Relaxed point defects in SrTe3O8 (P42/m)

Each is one defect in a periodic cell, named by the atoms that it adds and removes. Nearby atoms may have rearranged, and its site needn't be the most stable one. Unless it was free, the lattice is the bulk crystal's, which may come from another functional.

Ta in place of one Te atom (O32Sr4TaTe11, charge -1), loosely relaxed in r2SCAN:
48
Lattice="0 6.8697 -6.7764 6.8697 0 -6.7764 -6.8697 0 -6.7764" pbc="T T T"
Sr 0.024 6.864 -18.638
O -0.31 4.65 -16.947
O 1.691 6.051 -16.934
O -2.795 5.615 -15.635
O -1.271 2.817 -14.939
O 1.274 4.054 -14.937
Ta -0.006 3.435 -13.553
O -0.861 5.242 -13.557
Te -2.939 5.388 -13.555
Te 3.885 5.38 -13.553
O -4.627 6.522 -13.553
O 2.225 6.551 -13.552
O 0.861 1.631 -13.55
O -1.276 2.824 -12.169
O 1.271 4.057 -12.169
O 2.794 1.26 -11.471
O -2.795 5.613 -11.474
O 4.058 5.612 -11.49
Te 3.435 0 -10.162
O -1.691 0.822 -10.173
O 0.309 2.222 -10.163
Te -1.5 3.003 -10.183
Te 1.5 3.873 -10.19
O -0.31 4.653 -10.159
O 1.691 6.053 -10.172
Te 5.37 2.999 -10.149
Te -5.368 3.87 -10.14
O -4.076 1.26 -8.856
O 2.811 1.26 -8.84
O -2.812 5.608 -8.841
Sr -0.023 0.002 -8.469
Sr 0.023 6.869 -8.468
O -1.25 2.806 -8.088
O 1.253 4.069 -8.088
O 4.644 0.321 -6.778
O -2.246 0.351 -6.777
Te -3.934 1.487 -6.775
Te 2.984 1.493 -6.777
O 0.837 1.685 -6.778
Te 0.003 3.437 -6.777
O -0.836 5.186 -6.776
O -1.251 2.803 -5.467
O 1.253 4.068 -5.465
Sr -0.023 0.001 -5.087
O 2.811 1.264 -4.714
Te 3.434 0.004 -3.392
O -1.691 0.819 -3.382
O 0.31 2.22 -3.394

Ta in place of one Te atom (O32Sr4TaTe11, charge +1), loosely relaxed in r2SCAN:
48
Lattice="0 6.8697 -6.7764 6.8697 0 -6.7764 -6.8697 0 -6.7764" pbc="T T T"
O 1.694 6.122 -17
O -0.294 4.68 -16.914
O -2.82 5.615 -15.614
O -1.2 2.775 -14.872
O 1.323 4.025 -14.864
O 0.891 1.682 -13.554
Te 0.042 3.435 -13.553
O -0.802 5.178 -13.551
Te -2.924 5.338 -13.553
Te 3.858 5.4 -13.553
O -4.695 6.45 -13.551
O 2.211 6.594 -13.552
O -1.199 2.77 -12.235
O 1.324 4.021 -12.241
Sr -0.111 0.012 -11.856
O 2.915 1.33 -11.579
O -2.817 5.617 -11.493
O 4.063 5.653 -11.482
Te -3.428 0.036 -10.15
Te 3.442 0.037 -10.18
Te -1.483 3.022 -10.163
Te 5.386 3.021 -10.166
Te -5.371 3.897 -10.208
O -0.294 4.68 -10.193
O -1.687 0.857 -10.126
O 0.325 2.251 -10.12
Te 1.499 3.897 -10.122
O 1.693 6.122 -10.108
O 2.838 1.324 -8.873
O -2.809 5.652 -8.849
O -3.956 1.327 -8.748
Sr 0.031 0.019 -8.479
O -1.317 2.849 -8.092
O 1.239 4.073 -8.094
O -2.285 0.305 -6.778
O 4.627 0.338 -6.778
Ta -3.995 1.311 -6.776
Te 2.984 1.521 -6.776
O 0.794 1.717 -6.779
Te -0.034 3.45 -6.776
O -0.851 5.194 -6.775
O -1.315 2.845 -5.461
O 1.241 4.069 -5.459
Sr 0.028 0.024 -5.075
O 2.839 1.326 -4.678
O -1.687 0.857 -3.424
O 0.325 2.251 -3.43
Sr -0.11 0.008 -1.696

Ta in place of one Te atom (O32Sr4TaTe11, atomic moments summing to 0.9 μB), loosely relaxed in r2SCAN:
48
Lattice="0 6.8697 -6.7764 6.8697 0 -6.7764 -6.8697 0 -6.7764" pbc="T T T"
Sr -0.104 6.792 -18.622
O 1.7 6.091 -16.975
O -0.287 4.666 -16.903
O -2.824 5.594 -15.633
O -1.348 2.872 -14.917
O 1.398 3.988 -14.906
O 0.848 1.562 -13.568
Te 0.013 3.447 -13.557
Te -2.903 5.341 -13.555
Te 3.857 5.385 -13.553
O -0.765 5.267 -13.544
O -4.698 6.383 -13.547
O 2.227 6.571 -13.549
O -1.328 2.833 -12.194
O 1.421 3.947 -12.212
O 2.886 1.298 -11.571
O -2.804 5.605 -11.479
O 4.094 5.651 -11.491
Te -3.43 0.019 -10.152
O 0.317 2.228 -10.18
Te -1.499 3.016 -10.187
Te -5.356 3.866 -10.169
Te 1.515 3.863 -10.172
O -0.285 4.661 -10.236
O 1.697 6.092 -10.158
O -1.695 0.843 -10.139
Te 5.369 3.021 -10.146
O 2.814 1.291 -8.871
O -3.993 1.294 -8.761
O -2.784 5.64 -8.845
Sr 0.032 0.076 -8.489
Sr -0.087 6.754 -8.489
O -1.263 2.791 -8.099
O 1.217 4.08 -8.113
O -2.329 0.306 -6.786
O 4.648 0.321 -6.785
Ta -4.078 1.293 -6.777
Te 3.009 1.503 -6.779
O 0.861 1.697 -6.794
Te -0.011 3.423 -6.78
O -0.876 5.157 -6.765
O -1.244 2.762 -5.458
O 1.238 4.048 -5.452
Sr 0.009 0.111 -5.072
O 2.825 1.302 -4.684
Te -3.427 0.018 -3.404
O -1.695 0.846 -3.395
O 0.315 2.233 -3.358

Ta in place of one Te atom (O32Sr4TaTe11, charge -2, atomic moments summing to 0.9 μB), loosely relaxed in r2SCAN:
48
Lattice="0 6.8697 -6.7764 6.8697 0 -6.7764 -6.8697 0 -6.7764" pbc="T T T"
Sr -0.144 6.718 -18.627
O 1.651 6.106 -16.994
O -0.31 4.677 -16.894
O -2.824 5.569 -15.619
O -1.508 2.935 -14.958
O 1.467 4.109 -14.948
O 0.897 1.333 -13.559
Te 0.018 3.464 -13.563
Te -2.857 5.275 -13.556
Te 3.816 5.365 -13.551
O -0.707 5.3 -13.545
O -4.618 6.249 -13.547
O 2.231 6.579 -13.547
O -1.483 2.89 -12.156
O 1.494 4.052 -12.178
O 2.934 1.399 -11.587
O -2.799 5.582 -11.489
O 4.082 5.647 -11.515
O 0.324 2.257 -10.259
O -0.306 4.666 -10.252
O -1.651 0.865 -10.167
Te -1.526 3.009 -10.216
Te 1.518 3.899 -10.213
Te -3.435 0.036 -10.142
Te 5.342 3.019 -10.121
Te -5.354 3.906 -10.132
O 1.642 6.105 -10.147
O 2.799 1.299 -8.843
O -2.792 5.637 -8.821
O -3.949 1.406 -8.737
Sr 0.036 0.117 -8.486
Sr -0.123 6.677 -8.481
O -1.206 2.717 -8.093
O 1.181 4.092 -8.111
O -2.307 0.254 -6.786
O 4.649 0.312 -6.784
Ta -4.078 1.211 -6.775
Te 3.032 1.521 -6.778
O 0.903 1.697 -6.794
Te -0.006 3.402 -6.78
O -0.912 5.113 -6.762
O -1.187 2.688 -5.464
O 1.206 4.058 -5.455
Sr 0.006 0.151 -5.076
O 2.809 1.317 -4.714
Te -3.428 0.032 -3.413
O -1.652 0.868 -3.362
O 0.319 2.267 -3.28
